Relaxed crystal structures

Pb2TiO3 (P4/mmm), relaxed in r2SCAN+U+rVV10:
{"group": "P4/mmm", "cell": {"a": 3.694, "c": 15.047}, "sites": [["Pb", "1a", 0, 0, 0], ["Pb", "1d", 0.5, 0.5, 0.5], ["Pb", "2g", 0, 0, 0.3378], ["Ti", "2h", 0.5, 0.5, 0.1564], ["O", "2h", 0.5, 0.5, 0.2754], ["O", "4i", 0, 0.5, 0.1181]]}

Pb2TiO3 (P4mm), relaxed in r2SCAN+U+rVV10:
{"group": "P4mm", "cell": {"a": 3.75, "c": 14.329}, "sites": [["Pb", "1a", 0, 0, 0], ["O", "2c", 0.5, 0, 0.1136], ["Ti", "1b", 0.5, 0.5, 0.1543], ["O", "1b", 0.5, 0.5, 0.2755], ["Pb", "1a", 0, 0, 0.3355], ["O", "2c", 0.5, 0, 0.4445], ["Ti", "1b", 0.5, 0.5, 0.484], ["O", "1b", 0.5, 0.5, 0.606], ["Pb", "1a", 0, 0, 0.6793], ["Pb", "1b", 0.5, 0.5, 0.8385]]}

Pb2TiO3 (P-3), relaxed in r2SCAN+U+rVV10:
{"group": "P-3", "cell": {"a": 5.16, "c": 9.494}, "sites": [["Ti", "2d", "1/3", "2/3", 0.9949], ["O", "6g", 0.3702, -0.0015, 0.1137], ["Pb", "2c", 0, 0, 0.2365], ["Pb", "2d", "1/3", "2/3", 0.4544]]}

Pb2TiO3 (I4mm), relaxed in r2SCAN+U+rVV10:
{"group": "I4mm", "cell": {"a": 3.835, "c": 169.837}, "sites": [["Pb", "2a", 0, 0, 0], ["Pb", "2a", 0, 0, 0.0267], ["Pb", "2a", 0, 0, 0.0526], ["Pb", "2a", 0, 0, 0.0784], ["Pb", "2a", 0, 0, 0.1042], ["Pb", "2a", 0, 0, 0.13], ["Pb", "2a", 0, 0, 0.1558], ["Pb", "2a", 0, 0, 0.1816], ["Pb", "2a", 0, 0, 0.2074], ["Pb", "2a", 0, 0, 0.2333], ["Pb", "2a", 0, 0, 0.2591], ["Pb", "2a", 0, 0, 0.2849], ["Pb", "2a", 0, 0, 0.3107], ["Pb", "2a", 0, 0, 0.3378], ["Pb", "2a", 0, 0, 0.851], ["Pb", "2a", 0, 0, 0.3631], ["Pb", "2a", 0, 0, 0.8756], ["Pb", "2a", 0, 0, 0.3881], ["Pb", "2a", 0, 0, 0.9004], ["Pb", "2a", 0, 0, 0.4127], ["Pb", "2a", 0, 0, 0.9253], ["Pb", "2a", 0, 0, 0.4378], ["Pb", "2a", 0, 0, 0.9501], ["Pb", "2a", 0, 0, 0.4627], ["Pb", "2a", 0, 0, 0.9751], ["Pb", "2a", 0, 0, 0.4868], ["Ti", "2a", 0, 0, 0.5128], ["Ti", "2a", 0, 0, 0.5385], ["Ti", "2a", 0, 0, 0.5644], ["Ti", "2a", 0, 0, 0.5902], ["Ti", "2a", 0, 0, 0.616], ["Ti", "2a", 0, 0, 0.6418], ["Ti", "2a", 0, 0, 0.6676], ["Ti", "2a", 0, 0, 0.6934], ["Ti", "2a", 0, 0, 0.7192], ["Ti", "2a", 0, 0, 0.7451], ["Ti", "2a", 0, 0, 0.7709], ["Ti", "2a", 0, 0, 0.7967], ["Ti", "2a", 0, 0, 0.8225], ["O", "2a", 0, 0, 0.5231], ["O", "2a", 0, 0, 0.5489], ["O", "2a", 0, 0, 0.5747], ["O", "2a", 0, 0, 0.6005], ["O", "2a", 0, 0, 0.6263], ["O", "2a", 0, 0, 0.6521], ["O", "2a", 0, 0, 0.6779], ["O", "2a", 0, 0, 0.7038], ["O", "2a", 0, 0, 0.7296], ["O", "2a", 0, 0, 0.7554], ["O", "2a", 0, 0, 0.7812], ["O", "2a", 0, 0, 0.807], ["O", "2a", 0, 0, 0.8329], ["O", "4b", 0, 0.5, 0.0099], ["O", "4b", 0, 0.5, 0.036], ["O", "4b", 0, 0.5, 0.0618], ["O", "4b", 0, 0.5, 0.0876], ["O", "4b", 0, 0.5, 0.1134], ["O", "4b", 0, 0.5, 0.1392], ["O", "4b", 0, 0.5, 0.165], ["O", "4b", 0, 0.5, 0.1909], ["O", "4b", 0, 0.5, 0.2167], ["O", "4b", 0, 0.5, 0.2425], ["O", "4b", 0, 0.5, 0.2683], ["O", "4b", 0, 0.5, 0.2941], ["O", "4b", 0, 0.5, 0.3199]]}

Pb2TiO3 (Cm), relaxed in r2SCAN+U+rVV10:
{"group": "Im", "cell": {"a": 151.036, "b": 3.865, "c": 4.204, "beta": 89.63}, "sites": [["Pb", "2a", 0, 0, 0], ["Pb", "2a", 0.0281, 0, -0.0159], ["Pb", "2a", 0.0543, 0, -0.0086], ["Pb", "2a", 0.0801, 0, -0.0099], ["Pb", "2a", 0.1059, 0, -0.0114], ["Pb", "2a", 0.1316, 0, -0.013], ["Pb", "2a", 0.1574, 0, -0.0145], ["Pb", "2a", 0.1831, 0, -0.0161], ["Pb", "2a", 0.2089, 0, -0.0177], ["Pb", "2a", 0.2346, 0, -0.0193], ["Pb", "2a", 0.2604, 0, -0.0209], ["Pb", "2a", 0.2861, 0, -0.0223], ["Pb", "2a", 0.3118, 0, -0.0213], ["Pb", "2a", 0.3375, 0, 0.0083], ["Pb", "2a", 0.8545, 0, 0.0225], ["Pb", "2a", 0.3655, 0, 0.0313], ["Pb", "2a", 0.8778, 0, 0.0244], ["Pb", "2a", 0.3903, 0, 0.0208], ["Pb", "2a", 0.9027, 0, 0.0178], ["Pb", "2a", 0.4149, 0, 0.0139], ["Pb", "2a", 0.9272, 0, 0.0099], ["Pb", "2a", 0.4396, 0, 0.0081], ["Pb", "2a", 0.9517, 0, 0.0044], ["Pb", "2a", 0.4642, 0, 0.0016], ["Pb", "2a", 0.9765, 0, 0.0005], ["Pb", "2a", 0.4889, 0, -0.009], ["Ti", "2a", 0.5162, 0, 0.9576], ["Ti", "2a", 0.5415, 0, 0.954], ["Ti", "2a", 0.5672, 0, 0.9525], ["Ti", "2a", 0.5929, 0, 0.9508], ["Ti", "2a", 0.6187, 0, 0.9493], ["Ti", "2a", 0.6444, 0, 0.9477], ["Ti", "2a", 0.6702, 0, 0.9461], ["Ti", "2a", 0.6959, 0, 0.9445], ["Ti", "2a", 0.7217, 0, 0.9429], ["Ti", "2a", 0.7474, 0, 0.9413], ["Ti", "2a", 0.7732, 0, 0.9397], ["Ti", "2a", 0.7989, 0, 0.9381], ["Ti", "2a", 0.8248, 0, 0.9394], ["O", "2a", 0.5158, 0, 0.3775], ["O", "2a", 0.5412, 0, 0.3753], ["O", "2a", 0.567, 0, 0.3739], ["O", "2a", 0.5927, 0, 0.3724], ["O", "2a", 0.6185, 0, 0.3709], ["O", "2a", 0.6442, 0, 0.3693], ["O", "2a", 0.67, 0, 0.3677], ["O", "2a", 0.6957, 0, 0.3661], ["O", "2a", 0.7215, 0, 0.3645], ["O", "2a", 0.7472, 0, 0.3629], ["O", "2a", 0.773, 0, 0.3613], ["O", "2a", 0.7987, 0, 0.3599], ["O", "2a", 0.8248, 0, 0.363], ["O", "2a", 0.0151, 0, 0.3803], ["O", "2a", 0.0412, 0, 0.3702], ["O", "2a", 0.0669, 0, 0.3674], ["O", "2a", 0.0927, 0, 0.3659], ["O", "2a", 0.1185, 0, 0.3644], ["O", "2a", 0.1442, 0, 0.3628], ["O", "2a", 0.17, 0, 0.3612], ["O", "2a", 0.1957, 0, 0.3596], ["O", "2a", 0.2215, 0, 0.358], ["O", "2a", 0.2472, 0, 0.3563], ["O", "2a", 0.273, 0, 0.3547], ["O", "2a", 0.2987, 0, 0.3526], ["O", "2a", 0.3245, 0, 0.3489], ["O", "2a", 0.5283, 0, 0.8761], ["O", "2a", 0.5541, 0, 0.8706], ["O", "2a", 0.5799, 0, 0.8685], ["O", "2a", 0.6056, 0, 0.8669], ["O", "2a", 0.6314, 0, 0.8653], ["O", "2a", 0.6571, 0, 0.8637], ["O", "2a", 0.6829, 0, 0.8621], ["O", "2a", 0.7086, 0, 0.8605], ["O", "2a", 0.7344, 0, 0.8588], ["O", "2a", 0.7601, 0, 0.8572], ["O", "2a", 0.7859, 0, 0.8555], ["O", "2a", 0.8116, 0, 0.8533], ["O", "2a", 0.8372, 0, 0.8463]]}

Pb2TiO3 (Cmcm), relaxed in r2SCAN+U+rVV10:
{"group": "Cmcm", "cell": {"a": 12.777, "b": 5.598, "c": 5.494}, "sites": [["Pb", "8g", 0.3225, 0.1397, 0.25], ["Ti", "4c", 0, 0.1143, 0.25], ["O", "8e", 0.0972, 0, 0], ["O", "4c", 0, 0.4298, 0.25]]}

Pb2TiO3 (Pm), relaxed in r2SCAN+U+rVV10:
{"group": "Pm", "cell": {"a": 5.956, "b": 3.756, "c": 18.031, "beta": 99.59}, "sites": [["Ti", "1a", 0.985, 0, 0], ["O", "1b", 0.9008, 0.5, 1.0005], ["Pb", "1b", 0.4793, 0.5, -0.0395], ["O", "1a", 0.1869, 0, 0.0911], ["O", "1a", 0.693, 0, 0.0849], ["Ti", "1a", 0.5067, 0, 0.1498], ["O", "1b", 0.4417, 0.5, 0.1682], ["Pb", "1b", 0.0204, 0.5, 0.1541], ["O", "1a", 0.1928, 0, 0.2554], ["O", "1a", 0.7077, 0, 0.2471], ["Ti", "1a", 1.0006, 0, 0.3204], ["O", "1b", 0.9531, 0.5, 0.3357], ["Pb", "1b", 0.5278, 0.5, 0.3083], ["O", "1a", 0.2085, 0, 0.4186], ["O", "1a", 0.7159, 0, 0.4056], ["Ti", "1a", 0.5406, 0, 0.4761], ["O", "1b", 0.4705, 0.5, 0.4928], ["Pb", "1b", 0.0577, 0.5, 0.4759], ["O", "1a", 0.749, 0, 0.5648], ["O", "1a", 0.1623, 0, 0.9334], ["Pb", "1a", 0.2151, 0, 0.6671], ["Pb", "1b", 0.6844, 0.5, 0.6409], ["Pb", "1b", 0.0874, 0.5, 0.8014], ["Pb", "1a", 0.6047, 0, 0.8151]]}

Pb2TiO3 (P21/m), relaxed in r2SCAN+U+rVV10:
{"group": "P2_1/m", "cell": {"a": 4.365, "b": 3.826, "c": 46.473, "beta": 90.61}, "sites": [["Pb", "2e", 0.1405, 0.25, 0.0628], ["Pb", "2e", 0.1622, 0.25, 0.1464], ["Pb", "2e", 0.174, 0.25, 0.2294], ["Pb", "2e", 0.208, 0.25, 0.3121], ["Pb", "2e", 0.2409, 0.25, 0.4007], ["Pb", "2e", 0.2477, 0.25, 0.4793], ["Pb", "2e", 0.2575, 0.25, 0.5585], ["Pb", "2e", 0.2769, 0.25, 0.6338], ["Ti", "2e", 0.3627, 0.25, 0.7282], ["Ti", "2e", 0.375, 0.25, 0.8117], ["Ti", "2e", 0.3811, 0.25, 0.9768], ["Ti", "2e", 0.3849, 0.25, 0.8947], ["O", "2e", 0.462, 0.25, 0.688], ["O", "2e", 0.4661, 0.25, 0.7703], ["O", "2e", 0.4752, 0.25, 0.8534], ["O", "2e", 0.4806, 0.25, 0.9366], ["O", "2e", 0.5069, 0.25, 0.019], ["O", "2e", 0.5199, 0.25, 0.105], ["O", "2e", 0.5259, 0.25, 0.1882], ["O", "2e", 0.534, 0.25, 0.2712], ["O", "2e", 0.9575, 0.25, 0.7276], ["O", "2e", 0.9721, 0.25, 0.8118], ["O", "2e", 0.9818, 0.25, 0.895], ["O", "2e", 0.9886, 0.25, 0.9739]]}

Pb2TiO3 (P21/m), no spin, relaxed in r2SCAN+U+rVV10:
{"group": "P2_1/m", "cell": {"a": 4.313, "b": 3.851, "c": 69.168, "beta": 90.37}, "sites": [["Pb", "2e", 0.1337, 0.25, 0.0423], ["Pb", "2e", 0.1514, 0.25, 0.0985], ["Pb", "2e", 0.157, 0.25, 0.1545], ["Pb", "2e", 0.1629, 0.25, 0.2103], ["Pb", "2e", 0.1712, 0.25, 0.266], ["Pb", "2e", 0.2029, 0.25, 0.3216], ["Pb", "2e", 0.2416, 0.25, 0.3816], ["Pb", "2e", 0.2452, 0.25, 0.434], ["Pb", "2e", 0.2488, 0.25, 0.4866], ["Pb", "2e", 0.2516, 0.25, 0.5387], ["Pb", "2e", 0.2591, 0.25, 0.5916], ["Pb", "2e", 0.2764, 0.25, 0.6419], ["Ti", "2e", 0.3856, 0.25, 0.9844], ["Ti", "2e", 0.3931, 0.25, 0.9292], ["Ti", "2e", 0.3871, 0.25, 0.8734], ["Ti", "2e", 0.3814, 0.25, 0.8176], ["Ti", "2e", 0.3755, 0.25, 0.7616], ["Ti", "2e", 0.3671, 0.25, 0.7055], ["O", "2e", 0.4841, 0.25, 0.9573], ["O", "2e", 0.4825, 0.25, 0.9014], ["O", "2e", 0.4768, 0.25, 0.8455], ["O", "2e", 0.4711, 0.25, 0.7896], ["O", "2e", 0.4658, 0.25, 0.7338], ["O", "2e", 0.4651, 0.25, 0.6785], ["O", "2e", 0.507, 0.25, 0.0128], ["O", "2e", 0.5163, 0.25, 0.0707], ["O", "2e", 0.5192, 0.25, 0.1265], ["O", "2e", 0.525, 0.25, 0.1824], ["O", "2e", 0.5303, 0.25, 0.2383], ["O", "2e", 0.5344, 0.25, 0.2942], ["O", "2e", 0.9881, 0.25, 0.9825], ["O", "2e", 0.9844, 0.25, 0.9294], ["O", "2e", 0.9787, 0.25, 0.8734], ["O", "2e", 0.973, 0.25, 0.8176], ["O", "2e", 0.9669, 0.25, 0.7617], ["O", "2e", 0.9562, 0.25, 0.7052]]}
